Relaxed structures: R-3m MgCN2(01-12) on Pmn21 Cu2MgSiSe4(110)

4 cells of MgCN2(01-12) on 1 of Cu2MgSiSe4(110), with [2-1-10] along [001]; the film is strained by +2.8% and +0.1% in the plane and −0.3% along its normal. The learned potential PET-MAD placed the film on the substrate, for up to three pairs of terminations. DFT then relaxed up to 6 Å on each side of the interface, with the rest of the substrate held and the rest of the film rigid, and the same atoms of each slab alone.

The interface (28 C, 20 Cu, 38 Mg, 56 N, 40 Se and 10 Si atoms), relaxed in r2SCAN+rVV10:
192
Lattice="6.4949 0 0 0 10.4114 0 0 0 57.6" pbc="T T F"
Se 3.87 6.82 7.215
Se 0.899 9.459 7.786
Mg 6.12 7.321 8.239
Cu 3.121 8.767 8.27
Se 3.951 3.351 8.366
Si 3.256 5.425 8.913
Se 0.945 5.288 8.966
Cu 6.098 3.316 9.172
Se 4.296 10.219 9.695
Si 0.104 10.106 9.805
Se 0.978 1.758 10.214
Cu 3.428 2.023 10.243
Cu 6.489 6.363 10.909
Se 4.073 6.179 10.966
Se 0.73 8.609 11.448
Mg 3.321 8.623 11.463
Mg 0.078 2.631 12.439
Se 3.992 2.596 12.481
Cu 3.244 4.853 12.846
Se 0.858 5.069 12.85
Cu 6.491 9.427 13.586
Se 4.105 9.465 13.799
Si 3.304 1.177 14.142
Se 1.01 1.092 14.241
Se 4.258 5.825 14.795
Si 0.057 5.74 14.894
Se 0.858 7.864 15.238
Cu 3.244 7.901 15.45
Se 4.105 1.848 16.186
Cu 6.491 2.063 16.19
Se 0.745 4.321 16.555
Mg 3.325 4.285 16.597
Se 3.992 8.615 17.623
Mg 0.078 8.65 17.581
Cu 3.244 0.461 17.988
Se 0.858 0.676 17.992
Cu 6.491 5.034 18.728
Se 4.105 5.072 18.94
Si 3.304 7.195 19.284
Se 1.01 7.111 19.383
Se 4.258 1.432 19.937
Si 0.057 1.347 20.036
Se 0.858 3.471 20.379
Cu 3.244 3.509 20.592
Se 4.105 7.866 21.328
Cu 6.491 8.082 21.332
Se 0.745 10.339 21.697
Mg 3.325 10.304 21.739
Mg 0.078 4.258 22.723
Se 3.992 4.222 22.765
Cu 3.244 6.479 23.13
Se 0.858 6.695 23.134
Cu 6.491 0.641 23.87
Se 4.105 0.679 24.082
Si 3.304 2.803 24.426
Se 1.01 2.718 24.525
Se 4.258 7.451 25.079
Si 0.057 7.366 25.178
Se 0.858 9.489 25.521
Cu 3.244 9.527 25.734
Se 4.105 3.474 26.47
Cu 6.491 3.689 26.474
Se 0.735 5.941 26.83
Mg 3.295 5.885 26.814
Mg 0.083 10.253 27.881
Se 3.978 10.279 27.93
Se 0.842 2.312 28.237
Cu 3.241 2.182 28.383
Cu 0.078 6.575 29.041
Se 4.165 6.659 29.1
Si 3.349 8.754 29.527
Se 1.051 8.684 29.696
Cu 2.982 4.964 30.216
Si 0.077 3.107 30.251
Se 4.243 3.004 30.424
Se 0.759 5.16 30.831
Cu 6.351 10.08 31.172
Se 4.207 9.225 31.598
Mg 3.254 1.15 31.939
Se 0.767 1.702 31.884
N 3.045 1.133 34.061
N 6.125 6.333 34.293
N 2.873 6.355 34.294
C 2.889 5.163 34.529
C 2.956 10.383 34.483
N 6.115 1.113 34.617
Mg 1.24 2.542 34.601
C 6.13 5.154 34.561
Mg 4.517 7.683 34.606
Mg 1.24 7.67 34.661
C 6.126 10.322 34.708
Mg 4.559 2.553 34.752
N 2.903 3.954 34.816
N 6.137 9.089 34.849
N 6.139 3.955 34.881
N 2.861 9.237 34.889
N 1.313 2.35 36.764
N 4.492 2.364 36.846
N 1.274 7.558 36.799
N 4.489 7.562 36.772
Mg 2.888 3.798 37.121
Mg 6.153 3.786 37.125
Mg 2.884 8.995 37.135
Mg 6.13 8.974 37.12
C 1.284 1.191 37.154
C 4.503 1.192 37.194
C 1.272 6.394 37.17
C 4.502 6.4 37.155
N 1.257 0.027 37.54
N 4.513 0.018 37.542
N 1.27 5.225 37.54
N 4.517 5.234 37.535
N 2.89 3.461 39.247
N 6.137 3.461 39.247
N 2.89 8.666 39.247
N 6.137 8.666 39.247
C 2.89 2.344 39.743
C 6.137 2.344 39.743
Mg 1.264 4.945 39.741
Mg 4.512 4.945 39.741
C 2.89 7.549 39.743
C 6.137 7.549 39.743
Mg 1.264 10.151 39.741
Mg 4.512 10.151 39.741
N 2.889 1.226 40.237
N 6.137 1.226 40.237
N 2.889 6.432 40.237
N 6.137 6.432 40.237
N 1.266 4.528 41.848
N 4.514 4.528 41.848
N 1.266 9.734 41.848
N 4.514 9.734 41.848
Mg 2.888 0.806 42.342
Mg 6.136 0.806 42.342
C 1.266 3.411 42.344
C 4.513 3.411 42.344
Mg 2.888 6.012 42.342
Mg 6.136 6.012 42.342
C 1.266 8.617 42.344
C 4.513 8.617 42.344
N 1.266 2.293 42.838
N 4.513 2.293 42.838
N 1.266 7.499 42.838
N 4.513 7.499 42.838
N 2.89 0.39 44.449
N 6.137 0.39 44.449
N 2.89 5.595 44.449
N 6.137 5.595 44.449
Mg 1.264 1.874 44.942
Mg 4.512 1.874 44.942
C 2.89 4.478 44.944
C 6.137 4.478 44.944
Mg 1.264 7.08 44.942
Mg 4.512 7.08 44.942
C 2.89 9.684 44.944
C 6.137 9.684 44.944
N 2.889 3.361 45.439
N 6.137 3.361 45.439
N 2.889 8.566 45.439
N 6.137 8.566 45.439
N 1.265 1.568 47.134
N 4.512 1.568 47.134
N 1.265 6.774 47.134
N 4.512 6.774 47.134
C 1.264 0.402 47.508
C 4.511 0.402 47.508
C 1.264 5.608 47.508
C 4.511 5.608 47.508
Mg 2.886 3.013 47.568
Mg 6.134 3.013 47.568
Mg 2.886 8.219 47.568
Mg 6.134 8.219 47.568
N 1.264 4.447 47.879
N 4.511 4.447 47.879
N 1.264 9.653 47.879
N 4.511 9.653 47.879
N 2.887 2.834 49.824
N 6.135 2.834 49.824
N 2.887 8.04 49.824
N 6.135 8.04 49.824
Mg 1.263 4.298 50.013
Mg 4.51 4.298 50.013
Mg 1.263 9.504 50.013
Mg 4.51 9.504 50.013
C 2.888 1.631 50.125
C 6.135 1.631 50.125
C 2.888 6.836 50.125
C 6.135 6.836 50.125
N 2.888 0.445 50.374
N 6.135 0.445 50.374
N 2.888 5.651 50.374
N 6.135 5.651 50.374

The strained slab of R-3m MgCN2(01-12) alone (28 C, 28 Mg and 56 N atoms), relaxed in r2SCAN+rVV10:
112
Lattice="6.4949 0 0 0 10.4114 0 0 0 30.24" pbc="T T F"
N 2.889 1.134 7.08
N 6.136 1.134 7.08
N 2.889 6.34 7.08
N 6.137 6.34 7.08
C 2.889 5.152 7.333
C 6.137 5.152 7.333
C 2.889 10.357 7.333
C 6.137 10.357 7.333
Mg 1.265 2.486 7.464
Mg 4.513 2.486 7.464
Mg 1.266 7.692 7.464
Mg 4.513 7.692 7.464
N 2.889 3.945 7.624
N 6.137 3.945 7.624
N 2.89 9.151 7.624
N 6.137 9.15 7.624
N 1.266 2.347 9.585
N 4.513 2.347 9.585
N 1.266 7.552 9.585
N 4.513 7.552 9.585
Mg 2.89 3.78 9.896
Mg 6.137 3.78 9.896
Mg 2.89 8.985 9.896
Mg 6.137 8.985 9.896
C 1.266 1.18 9.952
C 4.514 1.18 9.952
C 1.266 6.386 9.952
C 4.514 6.386 9.952
N 1.267 0.01 10.318
N 4.514 0.01 10.318
N 1.266 5.216 10.318
N 4.514 5.216 10.318
N 2.891 3.441 12.023
N 6.139 3.441 12.023
N 2.891 8.647 12.023
N 6.139 8.647 12.023
C 2.891 2.324 12.519
C 6.138 2.324 12.519
Mg 1.266 4.925 12.517
Mg 4.513 4.925 12.517
C 2.891 7.53 12.519
C 6.138 7.53 12.519
Mg 1.266 10.131 12.517
Mg 4.513 10.131 12.517
N 2.891 1.206 13.013
N 6.138 1.206 13.013
N 2.891 6.412 13.013
N 6.138 6.412 13.013
N 1.268 4.508 14.624
N 4.515 4.508 14.624
N 1.268 9.714 14.624
N 4.515 9.714 14.624
Mg 2.89 0.787 15.117
Mg 6.137 0.787 15.117
C 1.267 3.391 15.12
C 4.515 3.391 15.12
Mg 2.89 5.992 15.117
Mg 6.137 5.992 15.117
C 1.267 8.597 15.12
C 4.515 8.597 15.12
N 1.267 2.274 15.614
N 4.515 2.274 15.614
N 1.267 7.479 15.614
N 4.515 7.479 15.614
N 2.891 0.37 17.225
N 6.139 0.37 17.225
N 2.891 5.575 17.225
N 6.139 5.575 17.225
Mg 1.266 1.854 17.718
Mg 4.513 1.854 17.718
C 2.891 4.458 17.72
C 6.138 4.458 17.72
Mg 1.266 7.06 17.718
Mg 4.513 7.06 17.718
C 2.891 9.664 17.72
C 6.138 9.664 17.72
N 2.891 3.341 18.215
N 6.138 3.341 18.215
N 2.891 8.547 18.215
N 6.138 8.547 18.215
N 1.266 1.548 19.91
N 4.514 1.548 19.91
N 1.266 6.754 19.91
N 4.514 6.754 19.91
C 1.265 0.383 20.284
C 4.513 0.383 20.284
Mg 2.888 2.993 20.344
Mg 6.135 2.993 20.344
C 1.265 5.588 20.284
C 4.513 5.588 20.284
Mg 2.888 8.199 20.344
Mg 6.135 8.199 20.344
N 1.265 4.427 20.654
N 4.513 4.427 20.654
N 1.265 9.633 20.654
N 4.513 9.633 20.654
N 2.888 2.815 22.6
N 6.136 2.815 22.6
N 2.888 8.02 22.6
N 6.136 8.02 22.6
Mg 1.264 4.279 22.789
Mg 4.511 4.279 22.789
Mg 1.264 9.484 22.789
Mg 4.511 9.484 22.789
C 2.889 1.611 22.901
C 6.137 1.611 22.901
C 2.889 6.817 22.901
C 6.137 6.817 22.901
N 2.889 0.425 23.15
N 6.136 0.425 23.15
N 2.889 5.631 23.15
N 6.136 5.631 23.15
